Relaxed structures from a DFT study of the C vacancy at the Si core of the basal 30° Shockley partial in SiC (P63mc)

They can include metastable forms and reference structures, such as a clean host or a free molecule. Learned potentials proposed many of the starting structures, and made any amorphous part.

The defect in the perfect supercell (C447Si448, charge -2), relaxed in r2SCAN:
895
Lattice="18.6574 -20.1532 -1.5388 18.6574 20.1532 1.5388 0 0 12.3107" pbc="T T T"
Si 17.789 -17.627 0.017
C 17.765 -15.718 0.016
Si 15.997 -15.115 0.014
Si 21.329 -15.111 0.001
C 15.99 -13.221 0.01
C 21.327 -13.215 0.005
Si 14.217 -12.597 0.007
Si 19.547 -12.595 0.008
Si 24.876 -12.593 0.001
C 14.213 -10.699 0.003
C 19.546 -10.696 0.005
C 24.877 -10.696 0.001
Si 10.66 -10.078 0
Si 15.991 -10.079 0.004
Si 21.323 -10.076 0.003
Si 26.654 -10.076 0.001
C 10.659 -8.189 -0.002
C 15.99 -8.187 0.002
C 21.322 -8.185 0.002
C 26.654 -8.187 0.001
Si 7.103 -7.556 -0.006
Si 12.435 -7.558 -0.001
Si 17.768 -7.558 0.002
Si 23.1 -7.557 0.002
Si 28.431 -7.557 0.001
C 7.106 -5.665 -0.009
C 12.436 -5.663 -0.003
C 17.767 -5.662 0.001
C 23.099 -5.661 0.002
C 28.43 -5.663 0.002
Si 5.324 -5.036 -0.012
Si 10.657 -5.039 -0.005
Si 15.99 -5.04 -0.001
Si 21.323 -5.039 0.001
Si 26.655 -5.038 0.002
Si 31.988 -5.039 0.001
C 5.333 -3.153 -0.018
C 10.659 -3.151 -0.007
C 15.99 -3.151 -0.002
C 21.322 -3.15 0.001
C 26.653 -3.15 0.004
C 31.983 -3.155 0.005
Si 3.55 -2.505 -0.021
Si 8.878 -2.518 -0.011
Si 14.212 -2.521 -0.004
Si 19.545 -2.52 0
Si 24.879 -2.519 0.003
Si 30.214 -2.52 0.005
C 8.886 -0.623 -0.011
C 14.214 -0.626 -0.005
C 19.546 -0.626 -0.001
C 24.877 -0.625 0.003
C 30.208 -0.626 0.008
Si 21.323 -0.002 0
Si 26.657 -0.002 0.005
Si 31.997 -0.007 0.015
C 35.591 -0.664 0.079
Si 0.326 -0.179 0.567
Si 2.603 0.077 1.386
Si 20.429 -17.618 1.535
C 20.436 -15.717 1.543
C 13.326 -13.226 1.546
C 18.657 -13.216 1.55
C 23.992 -13.216 1.543
Si 16.881 -12.595 1.547
Si 22.211 -12.592 1.543
C 11.548 -10.701 1.54
C 16.879 -10.697 1.544
C 22.212 -10.694 1.543
Si 13.325 -10.078 1.541
Si 18.657 -10.078 1.544
Si 23.988 -10.075 1.541
C 7.993 -8.189 1.534
C 13.325 -8.188 1.539
C 18.656 -8.186 1.542
C 23.988 -8.185 1.541
C 29.318 -8.19 1.539
Si 9.769 -7.557 1.536
Si 15.102 -7.558 1.54
Si 20.433 -7.557 1.541
Si 25.766 -7.556 1.54
C 9.769 -5.662 1.534
C 15.101 -5.663 1.538
C 20.433 -5.661 1.54
C 25.765 -5.662 1.541
C 31.095 -5.666 1.54
Si 7.989 -5.036 1.53
Si 13.323 -5.04 1.536
Si 18.656 -5.04 1.54
Si 23.989 -5.039 1.541
Si 29.322 -5.038 1.541
C 13.324 -3.151 1.535
C 18.656 -3.15 1.538
C 29.318 -3.151 1.544
C 7.992 -3.149 1.527
C 23.988 -3.15 1.541
Si 6.208 -2.514 1.521
Si 11.545 -2.52 1.532
Si 16.879 -2.521 1.537
Si 22.212 -2.52 1.54
Si 27.545 -2.519 1.543
Si 32.88 -2.519 1.544
C 6.222 -0.62 1.521
C 11.549 -0.625 1.532
C 16.88 -0.626 1.536
C 22.212 -0.625 1.54
C 27.542 -0.625 1.544
Si 7.99 0.001 1.529
Si 13.324 -0.002 1.534
Si 18.657 -0.002 1.537
Si 23.99 -0.001 1.541
Si 29.325 -0.003 1.547
C 7.999 1.891 1.532
C 13.327 1.886 1.535
C 18.658 1.886 1.537
C 23.989 1.887 1.542
C 29.321 1.887 1.548
C 2.71 1.969 1.542
Si 4.455 2.546 1.536
Si 9.771 2.519 1.534
Si 15.102 2.517 1.536
Si 20.435 2.517 1.539
Si 25.769 2.518 1.544
C 4.463 4.443 1.537
C 9.776 4.414 1.536
C 15.104 4.41 1.536
C 20.435 4.411 1.538
C 25.766 4.412 1.543
Si 7.996 5.038 1.536
Si 13.326 5.035 1.536
Si 18.658 5.035 1.537
Si 23.99 5.036 1.54
Si 29.324 5.035 1.546
C 7.998 6.929 1.538
C 13.326 6.922 1.536
C 18.657 6.921 1.535
C 23.989 6.924 1.538
C 29.319 6.926 1.543
Si 11.549 7.556 1.537
Si 16.88 7.553 1.536
Si 22.212 7.556 1.536
Si 27.543 7.556 1.54
C 11.549 9.45 1.538
C 16.879 9.444 1.535
C 22.21 9.448 1.534
C 27.541 9.451 1.537
Si 13.326 10.073 1.537
Si 18.656 10.072 1.533
Si 23.986 10.076 1.534
C 13.325 11.959 1.538
C 18.654 11.952 1.529
C 23.986 11.961 1.532
Si 15.104 12.591 1.535
Si 20.433 12.59 1.528
C 15.101 14.48 1.535
C 20.43 14.47 1.519
Si 18.643 15.077 1.508
C 18.621 16.904 1.468
Si 16.889 17.63 1.542
C 18.638 -18.186 1.59
C 15.105 -15.737 1.555
Si 18.653 -15.113 1.553
C 32.861 -0.626 1.556
Si 34.664 -0.022 1.55
C 34.657 1.884 1.562
Si 31.105 2.514 1.552
C 31.097 4.413 1.55
Si 3.512 -2.499 3.028
C 3.488 -0.607 3.001
Si 5.284 0.005 3.034
Si 37.222 0.074 2.966
C 21.302 17.005 3.037
Si 19.478 17.659 2.96
Si 17.766 -17.612 3.109
C 17.761 -15.714 3.106
Si 15.991 -15.112 3.096
Si 21.32 -15.112 3.08
C 15.988 -13.219 3.088
C 21.325 -13.219 3.084
Si 14.215 -12.595 3.085
Si 19.546 -12.594 3.087
Si 24.877 -12.593 3.08
C 14.213 -10.698 3.081
C 19.546 -10.696 3.084
C 24.878 -10.696 3.08
Si 10.66 -10.078 3.078
Si 15.991 -10.078 3.082
Si 21.323 -10.076 3.082
Si 26.654 -10.076 3.079
C 10.659 -8.188 3.075
C 15.99 -8.187 3.08
C 21.322 -8.185 3.08
C 26.654 -8.187 3.079
Si 7.101 -7.553 3.071
Si 12.435 -7.558 3.077
Si 17.768 -7.558 3.08
Si 23.099 -7.557 3.079
Si 28.431 -7.557 3.079
C 7.099 -5.659 3.068
C 12.435 -5.663 3.075
C 17.767 -5.662 3.079
C 23.099 -5.661 3.079
C 28.43 -5.663 3.08
Si 5.315 -5.028 3.06
Si 10.656 -5.038 3.072
Si 15.99 -5.04 3.077
Si 21.323 -5.039 3.079
Si 26.655 -5.038 3.08
Si 31.987 -5.038 3.079
C 15.99 -3.151 3.076
C 31.981 -3.152 3.084
C 5.31 -3.14 3.054
C 10.657 -3.15 3.07
C 21.322 -3.15 3.079
C 26.653 -3.15 3.082
Si 8.875 -2.518 3.066
Si 14.212 -2.521 3.074
Si 19.546 -2.52 3.077
Si 24.879 -2.519 3.08
Si 30.211 -2.519 3.084
C 8.883 -0.623 3.067
C 14.215 -0.626 3.073
C 19.546 -0.626 3.077
C 24.877 -0.625 3.081
C 30.202 -0.625 3.089
C 35.465 -0.625 3.129
Si 10.656 -0.001 3.071
Si 15.991 -0.003 3.074
Si 21.324 -0.002 3.078
Si 26.657 -0.002 3.083
Si 31.987 -0.004 3.092
C 5.333 1.896 3.07
C 10.662 1.887 3.073
C 15.992 1.885 3.075
C 21.324 1.886 3.078
C 26.655 1.887 3.084
C 31.985 1.888 3.094
Si 7.103 2.518 3.072
Si 12.436 2.517 3.074
Si 17.769 2.517 3.076
Si 23.102 2.518 3.08
Si 28.436 2.517 3.087
Si 33.772 2.513 3.094
C 7.112 4.417 3.076
C 12.439 4.412 3.075
C 17.769 4.41 3.075
C 23.101 4.412 3.079
C 28.432 4.413 3.086
Si 5.334 5.046 3.077
Si 10.661 5.036 3.075
Si 15.992 5.035 3.075
Si 21.324 5.036 3.077
Si 26.657 5.036 3.082
Si 31.99 5.034 3.089
C 10.662 6.925 3.076
C 15.992 6.921 3.075
C 21.323 6.922 3.075
C 26.654 6.925 3.079
Si 8.884 7.558 3.077
Si 14.214 7.554 3.075
Si 19.546 7.555 3.074
Si 24.877 7.557 3.077
Si 30.209 7.556 3.082
C 14.213 9.446 3.076
C 19.545 9.446 3.073
C 8.885 9.453 3.078
C 24.875 9.45 3.074
Si 10.661 10.076 3.077
Si 15.991 10.072 3.074
Si 21.321 10.075 3.072
Si 26.651 10.077 3.075
C 15.988 11.954 3.074
C 21.32 11.958 3.069
Si 12.439 12.595 3.077
Si 17.766 12.589 3.07
Si 23.094 12.6 3.068
C 17.762 14.47 3.063
C 23.092 14.489 3.062
Si 15.992 15.111 3.076
Si 21.305 15.13 3.053
C 15.986 16.985 3.083
C 0.857 -0.607 4.542
C 18.655 -18.26 4.637
Si 20.431 -17.637 4.618
C 15.103 -15.738 4.636
C 20.434 -15.734 4.62
Si 18.656 -15.114 4.635
C 13.326 -13.227 4.625
C 18.659 -13.22 4.629
C 23.989 -13.223 4.618
Si 16.882 -12.598 4.626
Si 22.21 -12.595 4.621
C 11.549 -10.701 4.618
C 16.88 -10.699 4.622
C 22.212 -10.697 4.621
Si 13.326 -10.078 4.62
Si 18.657 -10.079 4.622
Si 23.988 -10.076 4.619
C 7.993 -8.188 4.611
C 13.325 -8.188 4.617
C 18.656 -8.187 4.62
C 23.988 -8.186 4.618
C 29.318 -8.19 4.617
Si 9.768 -7.556 4.613
Si 15.102 -7.559 4.618
Si 20.433 -7.557 4.619
Si 25.765 -7.556 4.618
C 9.767 -5.661 4.611
C 15.101 -5.663 4.616
C 20.433 -5.661 4.618
C 25.765 -5.662 4.619
C 31.094 -5.665 4.618
Si 7.985 -5.034 4.606
Si 13.323 -5.04 4.614
Si 18.656 -5.04 4.617
Si 23.989 -5.038 4.619
Si 29.321 -5.038 4.62
C 13.324 -3.151 4.612
C 18.657 -3.151 4.616
C 29.318 -3.151 4.623
C 7.984 -3.146 4.603
C 23.988 -3.15 4.619
Si 6.197 -2.513 4.593
Si 11.544 -2.52 4.609
Si 16.879 -2.521 4.614
Si 22.212 -2.52 4.618
Si 27.545 -2.519 4.621
Si 32.872 -2.517 4.625
C 6.194 -0.619 4.585
C 11.549 -0.625 4.609
C 16.881 -0.626 4.613
C 22.212 -0.625 4.617
C 27.541 -0.625 4.624
C 32.85 -0.624 4.644
Si 2.629 0.005 4.56
Si 7.976 -0.001 4.598
Si 13.324 -0.003 4.611
Si 18.657 -0.002 4.615
Si 23.99 -0.001 4.619
Si 29.322 -0.002 4.628
Si 34.632 0.001 4.646
C 2.66 1.898 4.61
C 7.995 1.889 4.61
C 13.327 1.886 4.612
C 18.658 1.886 4.615
C 23.99 1.887 4.619
C 29.321 1.887 4.628
C 34.644 1.896 4.644
Si 4.434 2.52 4.607
Si 9.768 2.517 4.611
Si 15.102 2.517 4.613
Si 20.435 2.517 4.616
Si 25.769 2.518 4.622
Si 31.104 2.516 4.632
C 4.443 4.421 4.613
C 9.774 4.413 4.614
C 15.104 4.41 4.614
C 20.435 4.411 4.615
C 25.766 4.413 4.621
C 31.097 4.414 4.629
Si 7.995 5.037 4.614
Si 13.326 5.035 4.614
Si 18.658 5.035 4.614
Si 23.99 5.037 4.618
Si 29.323 5.035 4.625
C 7.997 6.928 4.616
C 13.327 6.923 4.614
C 18.658 6.921 4.613
C 23.988 6.924 4.616
C 29.319 6.926 4.621
Si 11.549 7.556 4.615
Si 16.881 7.555 4.613
Si 22.212 7.557 4.614
Si 27.543 7.557 4.618
C 11.549 9.45 4.616
C 16.88 9.446 4.613
C 22.211 9.449 4.612
C 27.541 9.452 4.615
Si 13.326 10.074 4.615
Si 18.657 10.075 4.611
Si 23.986 10.078 4.612
C 13.325 11.96 4.616
C 18.656 11.957 4.609
C 23.984 11.964 4.609
Si 15.103 12.594 4.614
Si 20.429 12.602 4.604
C 15.1 14.481 4.616
C 20.427 14.492 4.597
Si 18.65 15.13 4.59
C 18.639 17.005 4.582
Si 16.873 17.646 4.617
Si 7.102 -7.554 6.149
C 7.102 -5.661 6.146
Si 5.32 -5.032 6.141
Si 10.655 -5.038 6.149
C 5.32 -3.147 6.136
C 10.656 -3.15 6.147
Si 3.534 -2.511 6.127
Si 8.873 -2.518 6.142
C 3.533 -0.618 6.116
C 8.877 -0.624 6.138
C 14.215 -0.626 6.15
Si 5.31 0 6.13
Si 10.653 -0.002 6.145
Si 37.309 0 6.133
C 5.327 1.891 6.147
C 10.661 1.887 6.149
Si 7.1 2.517 6.148
C 19.546 9.447 6.15
Si 21.321 10.078 6.149
C 21.32 11.964 6.145
Si 17.768 12.599 6.146
Si 23.094 12.602 6.145
C 17.766 14.487 6.141
C 23.092 14.494 6.141
Si 21.31 15.127 6.133
C 21.307 17.012 6.124
Si 19.524 17.654 6.104
Si 17.782 -17.651 6.192
C 17.774 -15.745 6.175
Si 15.999 -15.126 6.175
Si 21.32 -15.12 6.161
C 15.994 -13.229 6.166
C 21.325 -13.224 6.16
Si 14.219 -12.601 6.163
Si 19.546 -12.598 6.167
Si 24.876 -12.596 6.156
C 14.215 -10.702 6.159
C 19.547 -10.698 6.162
C 24.878 -10.699 6.157
Si 10.661 -10.078 6.155
Si 15.992 -10.08 6.16
Si 21.323 -10.077 6.159
Si 26.654 -10.077 6.156
C 10.659 -8.188 6.153
C 15.991 -8.188 6.157
C 21.322 -8.186 6.157
C 26.653 -8.188 6.156
Si 12.435 -7.558 6.155
Si 17.767 -7.559 6.158
Si 23.099 -7.557 6.157
Si 28.431 -7.557 6.156
C 12.435 -5.663 6.152
C 17.767 -5.662 6.156
C 23.099 -5.661 6.157
C 28.429 -5.663 6.158
Si 15.99 -5.04 6.155
Si 21.322 -5.039 6.157
Si 26.655 -5.038 6.158
Si 31.986 -5.038 6.158
C 15.991 -3.151 6.153
C 31.981 -3.152 6.164
C 21.322 -3.15 6.156
C 26.653 -3.15 6.16
Si 14.212 -2.521 6.151
Si 19.546 -2.52 6.155
Si 24.878 -2.519 6.158
Si 30.209 -2.519 6.164
C 19.546 -0.626 6.154
C 24.877 -0.625 6.159
C 30.202 -0.625 6.171
C 35.531 -0.624 6.175
Si 15.991 -0.003 6.152
Si 21.324 -0.002 6.156
Si 26.657 -0.001 6.162
Si 31.983 -0.003 6.179
C 15.993 1.885 6.152
C 21.324 1.886 6.155
C 26.655 1.888 6.162
C 31.984 1.888 6.176
Si 12.436 2.517 6.151
Si 17.769 2.517 6.153
Si 23.102 2.518 6.157
Si 28.437 2.517 6.166
Si 33.767 2.516 6.181
C 7.108 4.415 6.152
C 12.439 4.411 6.152
C 17.769 4.41 6.153
C 23.1 4.412 6.156
C 28.432 4.413 6.164
Si 5.327 5.037 6.154
Si 10.66 5.036 6.152
Si 15.992 5.035 6.152
Si 21.324 5.036 6.154
Si 26.657 5.036 6.16
Si 31.988 5.034 6.17
C 10.662 6.925 6.154
C 15.992 6.922 6.152
C 21.323 6.923 6.153
C 26.654 6.925 6.157
Si 8.884 7.557 6.154
Si 14.215 7.555 6.153
Si 19.546 7.556 6.152
Si 24.877 7.557 6.154
Si 30.209 7.556 6.16
C 14.215 9.448 6.153
C 8.885 9.453 6.156
C 24.875 9.451 6.151
Si 10.662 10.076 6.155
Si 15.993 10.075 6.152
Si 26.651 10.077 6.152
C 15.991 11.959 6.152
Si 12.439 12.596 6.155
Si 15.992 15.116 6.152
C 15.984 16.998 6.16
C 18.67 -18.28 7.731
Si 20.439 -17.646 7.711
C 15.11 -15.748 7.714
C 20.44 -15.741 7.7
Si 18.659 -15.132 7.717
C 13.329 -13.23 7.702
C 18.66 -13.231 7.706
C 23.99 -13.223 7.694
Si 16.884 -12.603 7.705
Si 22.212 -12.595 7.697
C 11.55 -10.702 7.695
C 16.881 -10.702 7.7
C 22.213 -10.697 7.697
Si 13.327 -10.08 7.697
Si 18.658 -10.079 7.7
Si 23.988 -10.076 7.695
C 7.993 -8.189 7.688
C 13.325 -8.189 7.694
C 18.656 -8.187 7.697
C 23.988 -8.186 7.695
C 29.318 -8.19 7.694
Si 9.769 -7.557 7.69
Si 15.102 -7.559 7.695
Si 20.433 -7.557 7.696
Si 25.765 -7.557 7.696
C 9.769 -5.663 7.688
C 15.101 -5.663 7.693
C 20.433 -5.661 7.695
C 25.764 -5.662 7.697
C 31.093 -5.665 7.696
Si 7.989 -5.036 7.685
Si 13.323 -5.04 7.691
Si 18.656 -5.04 7.695
Si 23.989 -5.039 7.696
Si 29.32 -5.038 7.697
C 13.324 -3.151 7.689
C 18.656 -3.151 7.694
C 29.317 -3.151 7.701
C 7.991 -3.149 7.681
C 23.988 -3.15 7.697
Si 6.207 -2.516 7.676
Si 11.545 -2.52 7.686
Si 16.879 -2.521 7.692
Si 22.212 -2.52 7.695
Si 27.544 -2.519 7.7
Si 32.878 -2.52 7.703
C 0.882 -0.623 7.693
C 6.215 -0.622 7.669
C 11.549 -0.625 7.683
C 16.88 -0.626 7.691
C 22.211 -0.625 7.695
C 27.542 -0.624 7.703
C 32.879 -0.626 7.714
Si 2.656 -0.005 7.677
Si 7.987 -0.001 7.678
Si 13.324 -0.003 7.687
Si 18.657 -0.002 7.693
Si 23.99 -0.001 7.697
Si 29.325 -0.002 7.709
Si 34.668 -0.008 7.729
C 2.665 1.889 7.694
C 7.995 1.889 7.686
C 13.327 1.886 7.689
C 18.658 1.885 7.692
C 23.989 1.887 7.697
C 29.322 1.888 7.708
C 34.656 1.884 7.721
Si 4.437 2.516 7.691
Si 9.769 2.518 7.688
Si 15.103 2.517 7.69
Si 20.435 2.517 7.694
Si 25.768 2.518 7.7
Si 31.106 2.515 7.715
C 4.444 4.416 7.693
C 9.774 4.413 7.691
C 15.104 4.41 7.691
C 20.435 4.411 7.693
C 25.766 4.413 7.698
C 31.098 4.412 7.709
Si 7.994 5.037 7.691
Si 13.326 5.035 7.691
Si 18.658 5.035 7.692
Si 23.99 5.037 7.695
Si 29.324 5.035 7.704
C 7.997 6.927 7.693
C 13.327 6.923 7.691
C 18.657 6.921 7.69
C 23.988 6.924 7.693
C 29.319 6.925 7.699
Si 11.55 7.556 7.692
Si 16.881 7.555 7.691
Si 22.212 7.557 7.691
Si 27.544 7.557 7.696
C 16.881 9.447 7.69
C 22.211 9.45 7.688
C 11.55 9.45 7.693
C 27.541 9.452 7.692
Si 13.327 10.075 7.692
Si 18.658 10.076 7.688
Si 23.986 10.078 7.689
C 13.326 11.961 7.693
C 18.657 11.96 7.685
C 23.985 11.965 7.685
Si 15.104 12.596 7.691
Si 20.431 12.601 7.683
C 15.101 14.486 7.692
C 20.431 14.492 7.678
Si 18.653 15.124 7.675
C 18.655 17.01 7.669
Si 16.879 17.637 7.693
Si 21.324 -15.114 9.239
C 15.996 -13.232 9.244
C 21.327 -13.219 9.235
Si 14.221 -12.603 9.241
Si 19.547 -12.598 9.242
Si 24.877 -12.592 9.232
C 14.215 -10.703 9.236
C 19.547 -10.698 9.238
C 24.878 -10.696 9.233
Si 10.661 -10.079 9.233
Si 15.993 -10.08 9.237
Si 21.323 -10.077 9.236
Si 26.654 -10.076 9.233
C 10.659 -8.189 9.23
C 15.991 -8.188 9.234
C 21.322 -8.186 9.235
C 26.654 -8.187 9.234
Si 7.104 -7.556 9.227
Si 12.436 -7.559 9.232
Si 17.767 -7.559 9.235
Si 23.099 -7.557 9.235
Si 28.431 -7.557 9.234
C 7.105 -5.663 9.224
C 12.436 -5.663 9.23
C 17.767 -5.662 9.233
C 23.099 -5.661 9.235
C 28.429 -5.664 9.236
Si 5.324 -5.035 9.222
Si 10.657 -5.039 9.227
Si 15.99 -5.04 9.232
Si 21.322 -5.039 9.234
Si 26.655 -5.039 9.236
Si 31.986 -5.038 9.234
C 10.66 -3.151 9.224
C 15.99 -3.151 9.231
C 21.322 -3.15 9.234
C 26.653 -3.15 9.238
C 31.983 -3.152 9.24
C 5.329 -3.15 9.217
Si 3.543 -2.516 9.219
Si 8.879 -2.518 9.22
Si 14.212 -2.521 9.228
Si 19.545 -2.52 9.233
Si 24.878 -2.519 9.236
Si 30.213 -2.519 9.24
C 3.561 -0.623 9.206
C 8.89 -0.624 9.215
C 14.214 -0.626 9.227
C 19.546 -0.626 9.232
C 24.876 -0.625 9.236
C 30.216 -0.625 9.246
Si 5.327 -0.002 9.216
Si 10.66 -0.002 9.222
Si 15.99 -0.003 9.229
Si 21.323 -0.002 9.233
Si 26.656 -0.001 9.24
C 5.333 1.891 9.227
C 10.663 1.888 9.226
C 15.992 1.885 9.23
C 21.323 1.886 9.233
C 26.655 1.888 9.239
Si 7.104 2.518 9.227
Si 12.437 2.517 9.228
Si 17.769 2.517 9.231
Si 23.102 2.518 9.235
Si 28.436 2.517 9.244
C 7.11 4.416 9.23
C 12.44 4.412 9.229
C 17.769 4.41 9.23
C 23.1 4.412 9.234
C 28.431 4.413 9.242
Si 5.329 5.036 9.233
Si 10.661 5.037 9.229
Si 15.992 5.035 9.23
Si 21.324 5.036 9.232
Si 26.657 5.036 9.238
Si 31.994 5.029 9.248
C 10.662 6.926 9.23
C 15.992 6.922 9.229
C 21.323 6.922 9.23
C 26.654 6.925 9.235
Si 8.884 7.557 9.231
Si 14.215 7.555 9.23
Si 19.546 7.555 9.228
Si 24.877 7.557 9.232
Si 30.211 7.554 9.238
C 14.215 9.448 9.231
C 19.546 9.445 9.226
C 8.885 9.453 9.233
C 24.876 9.451 9.228
Si 10.662 10.076 9.232
Si 15.993 10.074 9.229
Si 21.322 10.076 9.226
Si 26.652 10.077 9.23
C 15.991 11.958 9.228
C 21.321 11.961 9.222
Si 12.439 12.596 9.232
Si 17.769 12.596 9.223
Si 23.096 12.599 9.224
C 17.768 14.485 9.216
C 23.096 14.49 9.221
Si 15.993 15.115 9.23
Si 21.316 15.12 9.219
C 15.992 17 9.236
C 21.319 17.003 9.213
Si 19.538 17.639 9.218
Si 17.814 -17.692 9.311
C 17.779 -15.759 9.256
Si 16.008 -15.133 9.252
C 35.553 -0.634 9.266
Si 0.028 -0.026 9.313
Si 32.008 -0.006 9.26
C 31.995 1.885 9.254
Si 33.786 2.502 9.269
C 6.241 -0.621 10.744
Si 20.432 -17.627 10.79
C 15.106 -15.743 10.788
C 20.445 -15.717 10.774
Si 18.662 -15.121 10.786
C 13.328 -13.228 10.779
C 18.659 -13.221 10.781
C 23.993 -13.216 10.77
Si 16.884 -12.599 10.781
Si 22.212 -12.593 10.774
C 11.549 -10.702 10.773
C 16.88 -10.699 10.777
C 22.212 -10.695 10.774
Si 13.326 -10.079 10.774
Si 18.657 -10.079 10.776
Si 23.988 -10.076 10.773
C 7.994 -8.19 10.766
C 13.325 -8.189 10.771
C 18.656 -8.187 10.774
C 23.988 -8.186 10.773
C 29.318 -8.19 10.772
Si 9.77 -7.558 10.768
Si 15.102 -7.559 10.773
Si 20.433 -7.557 10.774
Si 25.765 -7.557 10.773
C 9.771 -5.664 10.766
C 15.101 -5.663 10.771
C 20.433 -5.661 10.773
C 25.765 -5.662 10.774
C 31.094 -5.666 10.773
Si 7.991 -5.038 10.763
Si 13.323 -5.04 10.769
Si 18.656 -5.04 10.772
Si 23.989 -5.039 10.774
Si 29.321 -5.039 10.774
C 7.997 -3.151 10.759
C 13.325 -3.151 10.767
C 18.656 -3.15 10.771
C 29.318 -3.152 10.777
C 23.988 -3.15 10.774
Si 6.215 -2.515 10.756
Si 11.545 -2.52 10.764
Si 16.879 -2.521 10.77
Si 22.212 -2.52 10.773
Si 27.546 -2.519 10.776
Si 32.884 -2.52 10.78
C 0.924 -0.664 10.834
C 11.549 -0.625 10.763
C 16.88 -0.626 10.769
C 22.211 -0.625 10.773
C 27.543 -0.625 10.777
C 32.899 -0.628 10.797
Si 2.657 -0.021 10.767
Si 8.001 0 10.754
Si 13.324 -0.002 10.766
Si 18.657 -0.003 10.77
Si 23.99 -0.001 10.775
Si 29.326 -0.003 10.782
C 2.672 1.886 10.78
C 8.003 1.891 10.763
C 13.327 1.886 10.767
C 18.658 1.885 10.77
C 23.989 1.887 10.775
C 29.322 1.887 10.782
C 34.673 1.872 10.809
Si 4.438 2.516 10.772
Si 9.773 2.519 10.765
Si 15.103 2.517 10.768
Si 20.435 2.517 10.771
Si 25.768 2.518 10.777
Si 31.107 2.513 10.789
C 4.447 4.419 10.772
C 9.777 4.415 10.767
C 15.104 4.41 10.769
C 20.435 4.411 10.771
C 25.766 4.413 10.776
C 31.098 4.412 10.784
Si 7.997 5.038 10.768
Si 13.326 5.035 10.768
Si 18.658 5.035 10.769
Si 23.99 5.036 10.773
Si 29.324 5.034 10.78
C 7.998 6.929 10.77
C 13.327 6.922 10.769
C 18.658 6.921 10.768
C 23.989 6.924 10.771
C 29.32 6.925 10.776
Si 11.549 7.556 10.77
Si 16.88 7.554 10.768
Si 22.212 7.556 10.768
Si 27.544 7.556 10.773
C 11.549 9.45 10.771
C 16.88 9.444 10.768
C 22.211 9.448 10.765
C 27.541 9.451 10.77
Si 13.326 10.074 10.77
Si 18.658 10.071 10.764
Si 23.986 10.076 10.766
C 13.325 11.96 10.77
C 18.658 11.951 10.758
C 23.987 11.962 10.763
Si 15.103 12.593 10.768
Si 20.432 12.594 10.762
C 15.099 14.482 10.766
C 20.433 14.482 10.757
Si 18.653 15.111 10.759
C 18.658 16.99 10.752
Si 16.888 17.629 10.781
C 18.7 -18.282 10.852
Si 34.725 -0.026 10.851
C 3.623 -0.623 12.256
Si 5.348 0.004 12.285
Si 10.658 -0.001 12.303
Si 15.99 -0.003 12.307
C 5.345 1.899 12.304
C 10.663 1.888 12.305
C 15.992 1.885 12.308
C 21.323 1.886 12.311
C 26.655 1.887 12.316
C 31.99 1.885 12.327
Si 7.109 2.523 12.302
Si 12.437 2.517 12.306
Si 17.769 2.517 12.309
Si 23.102 2.518 12.313
Si 28.436 2.517 12.32
Si 33.781 2.506 12.336
C 7.115 4.42 12.306
C 12.44 4.412 12.307
C 17.769 4.41 12.308
C 23.101 4.412 12.312
C 28.432 4.413 12.318
Si 5.336 5.046 12.308
Si 10.661 5.037 12.307
Si 15.992 5.035 12.308
Si 21.324 5.036 12.31
Si 26.657 5.036 12.315
Si 31.993 5.031 12.322
C 10.662 6.926 12.309
C 15.992 6.921 12.307
C 21.323 6.922 12.308
C 26.654 6.925 12.312
Si 8.884 7.558 12.309
Si 14.214 7.554 12.308
Si 19.546 7.554 12.307
Si 24.877 7.557 12.309
Si 30.21 7.555 12.315
C 14.212 9.445 12.308
C 19.545 9.444 12.305
C 24.876 9.45 12.306
C 8.884 9.453 12.311
Si 10.661 10.075 12.31
Si 15.989 10.069 12.307
Si 21.322 10.073 12.304
Si 26.652 10.076 12.308
C 15.986 11.949 12.305
C 21.322 11.955 12.3
Si 12.439 12.595 12.31
Si 17.763 12.579 12.294
Si 23.097 12.595 12.302
C 17.756 14.451 12.281
C 23.1 14.483 12.298
Si 15.994 15.108 12.305
Si 21.319 15.113 12.299
C 15.986 16.988 12.309
C 21.327 16.987 12.294
Si 19.542 17.632 12.306
